Relaxed point defects in W5Se10Hf3F6Cl6 (Amm2)

Each is one defect in a periodic cell, named by the atoms that it adds and removes. Nearby atoms may have rearranged, and its site needn't be the most stable one. Unless it was free, the lattice is the bulk crystal's, which may come from another functional.

One F vacancy (Cl18F17Hf9Se30W15, charge -1), loosely relaxed in r2SCAN+rVV10:
89
Lattice="0 8.3804 8.6223 0 8.3804 -8.6223 -14.528 0 0" pbc="T T T"
Cl -9.602 8.281 -8.498
Cl -4.923 8.283 -8.502
Hf -7.263 8.38 -8.341
Se -12.875 8.395 -6.714
Se -1.654 8.395 -6.714
F -7.26 7.378 -6.576
W 0 6.719 -5.761
W 0 10.071 -5.76
Hf -7.266 11.274 -5.604
Cl -9.606 5.704 -5.388
Cl -4.92 5.698 -5.383
Hf -7.263 5.772 -5.323
Cl -9.479 10.58 -5.296
Cl -5.053 10.578 -5.293
F -7.266 12.706 -4.149
F -7.267 4.254 -3.976
Se -12.875 6.721 -3.842
Se -1.653 6.722 -3.842
F -7.262 7.033 -3.773
Se -12.873 10.067 -3.842
Se -1.656 10.067 -3.842
F -7.267 10 -3.124
W -0.001 5.046 -2.888
W 0 8.396 -2.884
W 0 11.745 -2.896
Cl -9.609 13.932 -2.51
Hf -7.265 13.855 -2.495
Cl -4.921 13.929 -2.511
Hf -7.265 2.967 -2.395
Cl -9.603 3.161 -2.368
Cl -4.926 3.15 -2.385
Cl -9.623 8.125 -2.23
Cl -4.903 8.135 -2.232
Hf -7.264 8.307 -2.151
F -7.266 12.23 -1.285
Se -12.875 1.693 -0.967
Se -1.655 1.693 -0.967
Se -12.874 5.045 -0.972
Se -1.656 5.046 -0.972
Se -12.882 8.399 -0.96
Se -1.646 8.399 -0.96
Se -12.878 11.749 -0.981
Se -1.65 11.749 -0.981
Se -12.876 15.101 -0.971
Se -1.653 15.101 -0.97
F -7.259 6.706 -0.852
F -7.264 14.983 -0.786
F -7.256 4.003 -0.684
F -7.266 9.439 -0.427
W -0.001 0.016 -0.012
W -0.001 3.369 -0.013
W -0.001 6.72 -0.01
W 0 10.077 -0.012
W 0 13.425 -0.021
Hf -7.265 11.233 0.494
Cl -9.609 11.336 0.504
Cl -4.922 11.333 0.5
Hf -7.263 5.294 0.892
Cl -9.618 5.293 0.985
Cl -4.91 5.291 1.003
F -7.263 1.695 1.34
F -7.263 12.918 1.656
Se -12.874 3.365 1.902
Se -1.656 3.365 1.903
Se -12.876 6.725 1.907
Se -1.653 6.725 1.906
Se -12.875 10.072 1.906
Se -1.655 10.071 1.906
Se -12.879 13.423 1.895
Se -1.65 13.424 1.895
F -7.265 6.936 2.084
F -7.266 10.117 2.193
W -0.001 5.044 2.852
W -0.001 8.398 2.864
W -0.001 11.748 2.854
Cl -9.609 8.454 3.251
Cl -4.925 8.46 3.258
Hf -7.268 8.465 3.398
Se -12.88 5.041 4.767
Se -1.649 5.041 4.767
Se -12.879 8.396 4.787
Se -1.651 8.396 4.786
F -7.273 9.921 4.795
Se -12.88 11.751 4.77
Se -1.649 11.751 4.77
F -7.265 7.179 4.973
W -0.001 6.717 5.734
W -0.001 10.075 5.737
F -7.264 9.643 7.319

One Hf vacancy (Cl18F18Hf8Se30W15, charge -4), loosely relaxed in r2SCAN+rVV10:
89
Lattice="0 8.3804 8.6223 0 8.3804 -8.6223 -14.528 0 0" pbc="T T T"
Cl -9.612 8.551 -8.21
Cl -4.918 8.557 -8.205
Hf -7.265 8.581 -8.059
F -7.265 6.94 -6.799
Se -12.877 8.416 -6.725
Se -1.651 8.417 -6.726
F -7.267 9.407 -6.248
W -0.001 6.733 -5.777
W -0.001 10.103 -5.781
Cl -9.62 5.515 -5.371
Hf -7.262 5.494 -5.378
Cl -4.904 5.52 -5.37
Hf -7.268 11.213 -5.188
Cl -9.605 11.218 -4.812
Cl -4.929 11.217 -4.819
Se -12.877 6.736 -3.854
Se -1.654 6.736 -3.854
F -7.262 6.79 -3.875
Se -12.877 10.085 -3.86
Se -1.654 10.084 -3.861
F -7.265 12.88 -3.926
F -7.266 9.717 -3.701
W -0.002 5.059 -2.902
W -0.002 8.412 -2.899
W -0.002 11.763 -2.916
Cl -9.624 8.1 -2.577
Cl -4.905 8.108 -2.579
Cl -9.617 2.719 -2.381
Cl -4.913 2.717 -2.378
Hf -7.265 2.963 -2.439
Hf -7.264 8.139 -2.306
Hf -7.264 14.057 -2.314
Cl -9.618 14.031 -2.18
Cl -4.91 14.029 -2.182
F -7.264 4.818 -2.052
F -7.267 9.892 -1.215
Se -12.877 1.719 -0.978
Se -1.653 1.719 -0.978
Se -12.855 5.061 -0.988
Se -1.674 5.061 -0.988
Se -12.878 8.405 -0.974
Se -1.653 8.404 -0.974
Se -12.88 11.763 -0.999
Se -1.652 11.763 -0.999
F -7.264 12.484 -1.047
Se -12.878 15.123 -0.986
Se -1.651 15.124 -0.986
F -7.262 15.401 -0.763
F -7.266 1.759 -0.725
F -7.261 7.41 -0.574
W -0.001 0.037 -0.024
W -0.001 3.402 -0.026
W -0.001 6.719 -0.024
W -0.002 10.09 -0.03
W -0.002 13.441 -0.041
Hf -7.264 11.037 0.391
Cl -9.619 11.091 0.48
Cl -4.909 11.085 0.474
Cl -10.32 5.116 0.892
Cl -4.209 5.109 0.89
F -7.259 12.664 1.601
F -7.271 3.466 1.668
F -7.266 9.587 1.762
Se -12.855 3.393 1.879
Se -1.674 3.392 1.879
Se -12.856 6.732 1.883
Se -1.675 6.732 1.883
Se -12.879 10.076 1.891
Se -1.655 10.077 1.89
Se -12.883 13.434 1.878
Se -1.65 13.435 1.878
F -7.258 6.506 2.73
W -0.001 5.061 2.818
W -0.002 8.397 2.842
W -0.003 11.757 2.837
Cl -9.612 8.576 3.298
Cl -4.917 8.587 3.3
Hf -7.264 8.263 3.364
F -7.261 12.131 4.227
Se -12.877 5.058 4.74
Se -1.653 5.059 4.74
Se -12.879 8.409 4.767
Se -1.652 8.408 4.768
Se -12.879 11.764 4.761
Se -1.654 11.763 4.761
F -7.266 9.738 4.873
F -7.264 7.314 5.197
W -0.001 6.732 5.717
W -0.002 10.089 5.721

One W vacancy (Cl18F18Hf9Se30W14, charge -2), loosely relaxed in r2SCAN+rVV10:
89
Lattice="0 8.3804 8.6223 0 8.3804 -8.6223 -14.528 0 0" pbc="T T T"
Cl -9.59 8.395 -8.312
Cl -4.924 8.382 -8.291
Hf -7.259 8.386 -8.105
Se -1.537 8.419 -6.761
Se -12.802 8.346 -6.611
F -7.266 7.107 -6.548
F -7.261 9.658 -6.543
W -14.451 6.693 -5.766
W -0.004 9.96 -5.692
Cl -9.62 5.595 -5.198
Hf -7.277 5.578 -5.238
Cl -4.932 5.561 -5.195
Cl -9.598 11.2 -5.199
Hf -7.254 11.189 -5.233
Cl -4.909 11.179 -5.201
F -7.304 3.945 -4.053
F -7.238 12.818 -4.046
Se -1.637 6.737 -3.893
Se -12.861 6.702 -3.82
Se -12.841 10.036 -3.825
Se -1.656 10.047 -3.808
F -7.266 6.818 -3.639
F -7.261 9.946 -3.636
W -0.018 5.061 -2.911
W -14.516 8.386 -2.88
W -14.51 11.707 -2.908
Cl -9.602 8.383 -2.514
Cl -4.924 8.376 -2.516
Hf -7.286 2.835 -2.353
Cl -4.948 2.886 -2.375
Cl -9.631 2.858 -2.3
Hf -7.264 8.381 -2.339
Cl -9.588 13.883 -2.345
Hf -7.248 13.929 -2.346
Cl -4.905 13.903 -2.309
Se -1.742 1.823 -1.114
F -7.271 4.455 -1.15
F -7.257 12.307 -1.145
Se -12.861 15.019 -1.056
Se -13.002 1.73 -0.978
Se -12.878 5.095 -1.013
Se -1.696 5.097 -1.02
Se -12.866 8.371 -0.958
Se -1.657 8.392 -0.97
Se -12.845 11.682 -1.001
Se -1.634 11.704 -0.991
Se -1.567 15.045 -0.998
F -7.254 1.588 -0.764
F -7.267 7.103 -0.782
F -7.26 9.658 -0.782
F -7.259 15.182 -0.76
W -0.01 3.424 -0.158
W -14.489 13.367 -0.082
W -0.016 6.722 -0.018
W -14.516 10.036 -0.02
Hf -7.268 5.58 0.533
Hf -7.263 11.18 0.536
Cl -9.613 5.577 0.576
Cl -4.923 5.585 0.577
Cl -9.607 11.17 0.583
Cl -4.919 11.179 0.589
F -7.258 3.94 1.708
F -7.273 12.824 1.706
Se -12.934 3.271 1.816
Se -1.611 3.266 1.827
Se -1.598 13.454 1.836
Se -12.889 6.688 1.905
Se -1.666 6.69 1.906
Se -12.87 10.029 1.91
Se -1.645 10.051 1.897
Se -12.84 13.412 1.851
F -7.27 6.822 2.132
F -7.271 9.938 2.136
W -0.009 4.988 2.809
W -14.512 11.749 2.801
W -0.012 8.364 2.864
Cl -9.611 8.37 3.264
Cl -4.933 8.384 3.26
Hf -7.272 8.379 3.439
Se -12.862 4.969 4.694
Se -1.652 4.964 4.721
Se -12.897 11.759 4.744
Se -1.672 11.808 4.672
Se -12.938 8.397 4.833
Se -1.649 8.353 4.813
F -7.253 7.099 4.991
F -7.289 9.662 4.989
W -14.511 6.6 5.719
W -0.086 10.137 5.685

One interstitial F atom (Cl18F19Hf9Se30W15, charge -1), loosely relaxed in r2SCAN+rVV10:
91
Lattice="0 8.3804 8.6223 0 8.3804 -8.6223 -14.528 0 0" pbc="T T T"
Cl -9.752 8.398 -8.556
Cl -5.057 8.348 -8.45
Hf -7.408 8.373 -8.321
F -7.408 9.775 -6.898
F -7.472 7.054 -6.815
Se -12.905 8.386 -6.725
Se -1.687 8.387 -6.729
W -0.032 6.708 -5.777
W -0.032 10.064 -5.779
Cl -4.993 6.155 -5.372
Cl -4.938 10.796 -5.294
Cl -9.648 5.844 -5.181
Hf -7.302 5.774 -5.236
Hf -7.282 10.804 -5.095
Cl -9.631 10.975 -5.149
F -7.323 8.749 -4.541
F -7.2 12.683 -4.183
Se -12.906 6.719 -3.856
Se -1.689 6.715 -3.858
Se -12.906 10.058 -3.858
Se -1.687 10.06 -3.859
F -7.279 6.555 -3.361
F -7.228 10.459 -3.015
W -0.031 5.038 -2.915
W -0.034 8.388 -2.899
W -0.031 11.737 -2.914
Cl -4.918 2.687 -2.585
Hf -7.255 2.884 -2.533
Cl -9.576 3.247 -2.513
Hf -7.298 13.771 -2.5
Cl -4.961 14.01 -2.506
Hf -7.251 8.432 -2.414
Cl -4.901 8.381 -2.429
Cl -9.628 13.489 -2.381
Cl -9.6 8.432 -2.326
F -7.377 1.494 -1.076
F -7.07 4.247 -1.065
Se -12.906 1.681 -0.985
Se -1.682 1.68 -0.984
Se -12.907 5.036 -0.994
Se -1.685 5.036 -0.996
Se -12.904 8.387 -0.979
Se -1.686 8.387 -0.978
Se -12.908 11.739 -0.993
Se -1.686 11.737 -0.996
F -7.101 12.389 -1.035
Se -12.906 15.089 -0.986
Se -1.684 15.093 -0.985
F -7.406 15.184 -1.018
F -7.24 6.987 -0.813
F -7.192 9.543 -0.622
W -0.031 3.361 -0.039
W -0.03 6.71 -0.031
W -0.031 10.064 -0.031
W -0.033 13.413 -0.038
Cl -9.585 5.383 0.48
Cl -9.57 11.248 0.521
Hf -7.233 5.453 0.559
Hf -7.222 11.168 0.565
Cl -4.885 5.557 0.695
Cl -4.878 11.21 0.745
Se -12.906 3.356 1.88
Se -1.685 3.359 1.88
F -7.254 3.94 1.916
Se -12.901 6.711 1.887
Se -1.681 6.718 1.889
Se -12.903 10.062 1.886
Se -1.679 10.055 1.89
F -7.271 12.78 1.85
Se -12.907 13.417 1.882
Se -1.687 13.415 1.882
F -7.359 6.803 2.063
F -7.314 9.948 2.18
W -0.03 5.034 2.831
W -0.024 8.386 2.849
W -0.03 11.739 2.831
Cl -9.74 8.366 3.054
Hf -7.416 8.322 3.381
Cl -5.068 8.295 3.352
F -7.137 12.396 4.403
Se -1.681 5.032 4.749
Se -1.681 11.743 4.75
Se -12.91 5.033 4.753
Se -12.904 8.387 4.775
Se -1.682 8.388 4.766
Se -12.91 11.739 4.753
F -7.536 6.998 4.894
F -7.495 9.653 4.892
W -0.032 6.707 5.719
W -0.032 10.067 5.718
W -0.03 8.386 8.597

One interstitial Cl atom (Cl19F18Hf9Se30W15, charge -1), relaxed in r2SCAN+rVV10:
91
Lattice="0 8.3804 8.6223 0 8.3804 -8.6223 -14.528 0 0" pbc="T T T"
Cl -4.939 8.021 -8.076
Cl -9.612 8.416 -8.057
Hf -7.269 8.276 -8.004
Se -12.899 8.396 -6.726
Se -1.671 8.394 -6.728
F -7.109 9.823 -6.638
F -7.342 7.395 -6.104
W -0.02 6.715 -5.78
W -0.022 10.073 -5.779
Cl -5.008 5.513 -5.353
Cl -9.704 5.488 -5.257
Hf -7.355 5.481 -5.294
Hf -7.196 11.236 -5.188
Cl -9.543 11.13 -5.135
Cl -4.851 11.406 -5.117
F -7.288 12.856 -3.973
Se -12.897 6.721 -3.861
Se -1.673 6.718 -3.863
Se -12.899 10.067 -3.861
Se -1.673 10.064 -3.86
F -7.1 9.82 -3.753
F -7.309 4.143 -3.712
F -7.354 6.692 -3.593
W -0.021 5.041 -2.917
W -0.022 8.393 -2.902
W -0.023 11.745 -2.915
Cl -9.611 8.516 -2.627
Cl -4.941 8.126 -2.449
Hf -7.282 8.329 -2.394
Cl -9.544 2.403 -2.333
Hf -7.217 2.716 -2.278
Cl -9.675 14.077 -2.336
Hf -7.326 14.055 -2.262
Cl -4.87 2.841 -2.214
Cl -4.979 14.033 -2.185
F -7.337 12.124 -1.497
F -7.407 4.317 -1.053
Se -12.896 1.687 -0.986
Se -1.67 1.685 -0.985
Se -12.898 5.041 -0.999
Se -1.67 5.041 -0.996
Se -12.895 8.394 -0.982
Se -1.671 8.394 -0.98
Se -12.898 11.747 -0.999
Se -1.672 11.746 -0.998
Se -12.895 15.102 -0.985
Se -1.672 15.102 -0.987
F -7.19 9.686 -0.897
F -7.505 7.1 -0.798
F -7.147 1.601 -0.576
W -0.019 3.364 -0.041
W -0.019 6.716 -0.032
W -0.021 10.073 -0.033
W -0.022 13.423 -0.041
Cl -5.048 5.68 0.44
Cl -9.645 11.131 0.43
Hf -7.299 11.275 0.431
Hf -7.395 5.582 0.513
Cl -4.96 11.477 0.465
Cl -7.614 13.95 0.508
Cl -9.738 5.476 0.619
F -7.184 9.616 1.676
F -7.27 4.059 1.81
Se -12.897 3.366 1.88
Se -1.669 3.367 1.875
Se -12.897 6.724 1.891
Se -1.672 6.719 1.886
Se -12.897 10.066 1.886
Se -1.675 10.069 1.886
Se -12.9 13.421 1.874
Se -1.673 13.421 1.877
F -7.393 6.813 2.103
F -7.344 12.009 2.401
W -0.022 5.042 2.835
W -0.024 8.396 2.845
W -0.02 11.745 2.832
Cl -4.873 8.328 3.142
Hf -7.214 8.417 3.324
Cl -9.551 8.666 3.312
Se -12.897 5.04 4.751
Se -1.673 5.044 4.754
F -7.264 7.011 4.771
Se -12.896 8.394 4.765
Se -1.673 8.394 4.769
F -7.043 9.741 4.842
Se -12.894 11.745 4.752
Se -1.672 11.745 4.751
W -0.019 6.717 5.717
W -0.02 10.071 5.716
F -7.314 7.553 7.267
W -0.019 8.393 8.595

One interstitial Se atom (Cl18F18Hf9Se31W15, charge -2), loosely relaxed in r2SCAN+rVV10:
91
Lattice="0 8.3804 8.6223 0 8.3804 -8.6223 -14.528 0 0" pbc="T T T"
Cl -4.988 8.174 -8.05
Cl -9.665 8.722 -8.064
Hf -7.347 8.24 -8.006
Se -12.895 8.391 -6.723
Se -1.668 8.391 -6.731
F -7.18 9.848 -6.636
F -7.404 7.479 -6.039
W -0.017 6.712 -5.778
W -0.019 10.069 -5.777
Hf -7.39 5.503 -5.372
Cl -5.029 5.522 -5.376
Hf -7.237 11.25 -5.187
Cl -4.88 11.412 -5.219
Cl -9.591 11.148 -5.074
Cl -9.721 5.447 -4.938
Se -12.895 6.722 -3.857
Se -1.674 6.715 -3.862
Se -12.898 10.063 -3.857
Se -1.675 10.063 -3.859
F -7.27 12.825 -3.935
F -7.108 9.845 -3.753
F -7.244 4.167 -3.714
F -7.267 6.732 -3.616
W -0.018 5.037 -2.915
W -0.022 8.389 -2.899
W -0.021 11.743 -2.913
Cl -9.565 8.451 -2.556
Cl -9.69 14.138 -2.601
Cl -9.543 2.434 -2.45
Cl -4.857 8.232 -2.513
Hf -7.214 8.345 -2.403
Hf -7.21 2.728 -2.312
Cl -4.852 2.842 -2.215
Cl -5.005 14.016 -2.164
Hf -7.366 14.051 -2.165
F -7.38 12.072 -1.51
Se -12.887 1.684 -0.99
Se -1.667 1.68 -0.987
F -7.435 4.297 -1.047
Se -12.893 5.037 -1
Se -1.669 5.038 -0.996
Se -12.89 8.392 -0.982
Se -1.669 8.393 -0.974
Se -12.891 11.745 -0.998
Se -1.67 11.745 -0.992
Se -12.886 15.099 -0.987
Se -1.667 15.101 -0.987
F -7.145 9.671 -0.89
F -7.309 7.067 -0.839
F -7.173 1.61 -0.629
W -0.015 3.359 -0.041
W -0.015 6.712 -0.032
W -0.014 10.071 -0.031
W -0.015 13.423 -0.041
Cl -9.651 10.803 0.413
Cl -5.005 5.523 0.467
Hf -7.36 5.578 0.495
Cl -9.711 5.702 0.516
Hf -7.338 11.313 0.463
Cl -4.977 11.384 0.477
Se -7.949 13.965 0.542
F -7.159 9.616 1.744
F -7.401 4.084 1.819
Se -12.892 3.362 1.878
Se -1.667 3.361 1.874
Se -12.892 6.721 1.892
Se -1.672 6.717 1.885
Se -12.89 10.064 1.889
Se -1.672 10.068 1.887
Se -12.89 13.421 1.876
Se -1.669 13.419 1.877
F -7.298 6.802 2.078
F -7.382 11.946 2.472
W -0.02 5.039 2.834
W -0.019 8.393 2.845
W -0.014 11.744 2.832
Cl -4.816 8.275 3.151
Hf -7.168 8.382 3.344
Cl -9.523 8.516 3.336
Se -12.897 5.033 4.749
Se -1.669 11.742 4.749
Se -1.673 5.041 4.755
F -7.186 7 4.795
Se -12.888 8.391 4.763
Se -1.668 8.391 4.77
F -7.007 9.751 4.813
Se -12.889 11.745 4.751
W -0.013 6.714 5.717
W -0.014 10.069 5.716
F -7.35 7.618 7.222
W -0.011 8.391 8.596

One interstitial Hf atom (Cl18F18Hf10Se30W15, charge +4), relaxed in r2SCAN+rVV10:
91
Lattice="0 8.3804 8.6223 0 8.3804 -8.6223 -14.528 0 0" pbc="T T T"
Cl -4.804 8.379 -8.398
Hf -7.042 8.376 -7.998
Cl -9.534 8.378 -7.461
Se -12.794 8.38 -6.834
Se -1.53 8.38 -6.8
F -6.912 7.082 -6.434
F -6.92 9.663 -6.428
W -14.418 6.677 -5.856
W -14.418 10.082 -5.856
Cl -9.613 6.101 -5.16
Cl -9.618 10.658 -5.162
Hf -7.069 5.566 -5.105
Hf -10.818 8.377 -5.113
Hf -7.075 11.189 -5.109
Cl -4.827 5.255 -4.96
Cl -4.832 11.497 -4.967
F -7.567 4.039 -3.926
Se -12.731 6.747 -3.934
Se -1.527 6.705 -3.928
Se -12.732 10.012 -3.934
Se -1.527 10.055 -3.927
F -7.568 12.726 -3.94
F -7.134 6.872 -3.553
F -7.141 9.886 -3.554
W -14.423 5.007 -2.987
W -14.418 8.38 -2.95
W -14.422 11.753 -2.987
Cl -9.666 8.378 -2.723
Cl -9.807 2.597 -2.256
Hf -7.484 2.724 -2.329
Cl -5.144 2.703 -2.308
Hf -7.485 14.03 -2.332
Cl -5.145 14.045 -2.313
Cl -9.807 14.154 -2.261
Hf -7.18 8.379 -2.184
Cl -4.903 8.385 -2.089
F -7.523 4.381 -1.172
F -7.526 12.366 -1.185
Se -12.809 1.668 -1.088
Se -1.593 1.668 -1.08
Se -12.797 5.005 -1.059
Se -1.569 5.01 -1.089
Se -1.563 8.38 -1.061
Se -12.796 11.755 -1.059
Se -1.569 11.75 -1.09
Se -12.809 15.091 -1.088
Se -1.593 15.091 -1.08
Se -12.793 8.38 -1.011
F -7.451 1.472 -0.669
F -7.502 7.067 -0.715
F -7.512 9.694 -0.722
F -7.45 15.28 -0.67
W -14.454 3.329 -0.115
W -14.455 6.687 -0.115
W -14.454 10.073 -0.115
W -14.453 13.431 -0.115
Cl -5.083 5.287 0.435
Cl -5.089 11.48 0.433
Hf -7.417 5.463 0.558
Hf -7.422 11.295 0.553
Cl -9.741 5.345 0.719
Cl -9.745 11.423 0.72
Se -1.575 3.333 1.809
Se -12.792 3.379 1.789
Se -12.821 6.711 1.813
Se -1.596 6.693 1.798
Se -12.82 10.049 1.814
Se -1.596 10.067 1.798
Se -12.792 13.381 1.789
Se -1.575 13.426 1.809
F -7.403 3.87 1.862
F -7.404 12.873 1.875
F -7.259 6.712 2.122
F -7.262 10.024 2.099
W -14.461 5.022 2.76
W -14.48 8.38 2.758
W -14.461 11.738 2.761
Cl -9.624 8.375 2.874
Cl -4.995 8.378 3.203
Hf -7.327 8.377 3.323
Se -1.577 5.02 4.685
Se -12.796 5.051 4.659
Se -12.809 8.38 4.664
Se -1.597 8.379 4.681
Se -12.797 11.709 4.66
Se -1.577 11.739 4.685
F -7.458 7.095 4.885
F -7.459 9.679 4.867
W -14.457 6.709 5.625
W -14.458 10.05 5.626
W -14.457 8.38 8.474

One interstitial Hf atom (Cl18F18Hf10Se30W15, charge +3, atomic moments summing to 0.7 μB), loosely relaxed in r2SCAN+rVV10:
91
Lattice="0 8.3804 8.6223 0 8.3804 -8.6223 -14.528 0 0" pbc="T T T"
Cl -4.801 8.378 -8.416
Hf -7.049 8.375 -8.028
Cl -9.507 8.376 -7.498
Se -12.796 8.38 -6.804
Se -1.537 8.38 -6.799
F -6.912 7.068 -6.478
F -6.917 9.67 -6.468
W -14.429 10.074 -5.85
W -14.429 6.686 -5.85
Cl -9.615 6.001 -5.156
Cl -9.619 10.758 -5.161
Hf -7.11 5.599 -5.112
Hf -10.667 8.379 -5.087
Hf -7.114 11.154 -5.115
Cl -4.857 5.296 -4.934
Cl -4.86 11.459 -4.94
F -7.551 4.046 -3.927
Se -12.757 6.741 -3.936
Se -1.537 6.704 -3.924
Se -12.757 10.019 -3.936
Se -1.537 10.056 -3.924
F -7.553 12.716 -3.941
F -7.158 6.881 -3.538
F -7.163 9.876 -3.539
W -14.42 5.015 -2.981
W -14.428 8.38 -2.956
W -14.42 11.745 -2.982
Cl -9.686 8.379 -2.668
Hf -7.479 2.727 -2.353
Hf -7.48 14.026 -2.358
Cl -9.798 2.545 -2.317
Cl -5.139 2.705 -2.308
Cl -5.141 14.044 -2.315
Cl -9.8 14.202 -2.32
Hf -7.215 8.378 -2.174
Cl -4.937 8.385 -2.044
F -7.543 4.36 -1.166
F -7.546 12.388 -1.178
Se -12.802 1.673 -1.075
Se -1.58 1.669 -1.066
Se -12.792 5.017 -1.056
Se -1.567 5.016 -1.082
Se -1.565 8.38 -1.052
Se -12.793 11.743 -1.056
Se -1.566 11.745 -1.082
Se -12.802 15.088 -1.076
Se -1.58 15.091 -1.065
Se -12.798 8.38 -1.016
F -7.449 1.479 -0.695
F -7.545 7.055 -0.712
F -7.553 9.707 -0.721
F -7.449 15.274 -0.699
W -14.449 3.34 -0.111
W -14.455 6.692 -0.105
W -14.455 10.068 -0.105
W -14.449 13.42 -0.11
Cl -5.093 5.31 0.393
Cl -5.097 11.458 0.391
Hf -7.428 11.306 0.549
Hf -7.425 5.451 0.554
Cl -9.747 5.32 0.744
Cl -9.749 11.448 0.742
Se -1.575 3.342 1.81
Se -12.796 3.374 1.799
Se -12.819 6.712 1.821
Se -1.593 6.697 1.808
Se -12.818 10.049 1.822
Se -1.594 10.064 1.808
Se -12.795 13.386 1.8
Se -1.575 13.418 1.81
F -7.369 3.883 1.867
F -7.371 12.86 1.879
F -7.257 6.721 2.099
F -7.259 10.015 2.075
W -14.46 5.027 2.765
W -14.476 8.381 2.769
W -14.46 11.734 2.765
Cl -9.614 8.377 2.892
Cl -4.978 8.377 3.168
Hf -7.31 8.377 3.304
Se -12.796 5.046 4.665
Se -1.572 5.021 4.692
Se -12.804 8.381 4.675
Se -1.59 8.38 4.694
Se -12.796 11.715 4.666
Se -1.572 11.739 4.692
F -7.42 9.679 4.846
F -7.423 7.088 4.856
W -14.452 6.708 5.637
W -14.452 10.053 5.637
W -14.441 8.38 8.495

One interstitial W atom (Cl18F18Hf9Se30W16, charge +4, atomic moments summing to 1.8 μB), loosely relaxed in r2SCAN+rVV10:
91
Lattice="0 8.3804 8.6223 0 8.3804 -8.6223 -14.528 0 0" pbc="T T T"
Cl -9.643 8.395 -8.291
Cl -4.959 8.278 -8.094
Hf -7.307 8.359 -8.028
Se -12.834 8.426 -6.776
Se -1.596 8.344 -6.736
F -7.406 7.057 -6.438
F -7.324 9.604 -6.439
W -14.397 6.701 -5.81
W -14.526 10.068 -5.819
Hf -7.054 5.536 -5.192
Cl -4.795 5.579 -5.231
Cl -4.941 11.149 -5.164
Cl -9.641 11.228 -5.171
Hf -7.29 11.203 -5.186
Cl -9.692 5.455 -5.109
W -12.01 5.053 -4.859
F -7.259 3.934 -4.027
Se -1.538 6.694 -3.885
Se -12.883 10.142 -3.906
Se -1.688 10.061 -3.915
Se -12.815 6.957 -3.742
F -7.316 6.729 -3.611
F -7.311 10.028 -3.514
W -0.045 11.752 -2.972
W -14.385 5.034 -2.927
W -0.001 8.498 -2.881
Cl -9.639 8.299 -2.613
Cl -4.98 8.281 -2.636
Cl -4.891 2.841 -2.374
Cl -9.599 2.84 -2.283
Hf -7.234 2.783 -2.304
Hf -7.3 8.372 -2.329
Cl -4.937 13.946 -2.251
Cl -9.639 13.973 -2.31
Hf -7.286 13.957 -2.323
F -7.243 4.447 -1.164
F -7.313 12.279 -1.185
Se -1.587 5.034 -1.055
Se -12.893 11.728 -1.109
Se -12.884 15.11 -1.095
Se -12.852 1.639 -0.968
Se -1.653 1.671 -1.002
Se -12.812 5.038 -0.964
Se -12.865 8.437 -0.96
Se -1.665 8.399 -0.994
Se -1.694 11.739 -1.038
Se -1.691 15.106 -1.025
F -7.288 7.112 -0.752
F -7.301 9.635 -0.754
F -7.215 1.548 -0.704
F -7.298 15.125 -0.647
W -0.016 13.418 -0.188
W -14.504 3.355 -0.068
W -14.509 6.716 -0.061
W -0.003 10.086 -0.056
Cl -4.902 5.58 0.541
Hf -7.313 11.188 0.525
Cl -9.605 5.55 0.565
Hf -7.252 5.555 0.553
Cl -9.673 11.294 0.586
Cl -4.972 11.307 0.62
Se -12.81 13.411 1.567
F -7.254 3.886 1.699
Se -1.657 3.353 1.825
Se -1.657 6.725 1.837
Se -12.833 10.023 1.832
F -7.328 12.821 1.775
Se -12.874 3.371 1.859
Se -12.872 6.706 1.865
Se -1.611 10.107 1.885
Se -1.55 13.414 1.866
F -7.324 9.963 2.134
F -7.262 6.724 2.212
W -0.021 5.038 2.801
W -14.524 8.391 2.806
W -14.402 11.738 2.802
Cl -9.625 8.366 3.208
Cl -4.948 8.438 3.177
Hf -7.281 8.366 3.419
F -7.271 4.489 4.579
Se -12.908 5.037 4.704
Se -1.703 5.043 4.69
Se -12.877 8.31 4.72
Se -1.679 8.395 4.717
Se -1.533 11.757 4.726
Se -12.783 11.495 4.847
F -7.26 7.144 5.028
F -7.287 9.672 4.972
W -0.039 6.703 5.661
W -14.515 9.967 5.734
W -14.519 8.372 8.568
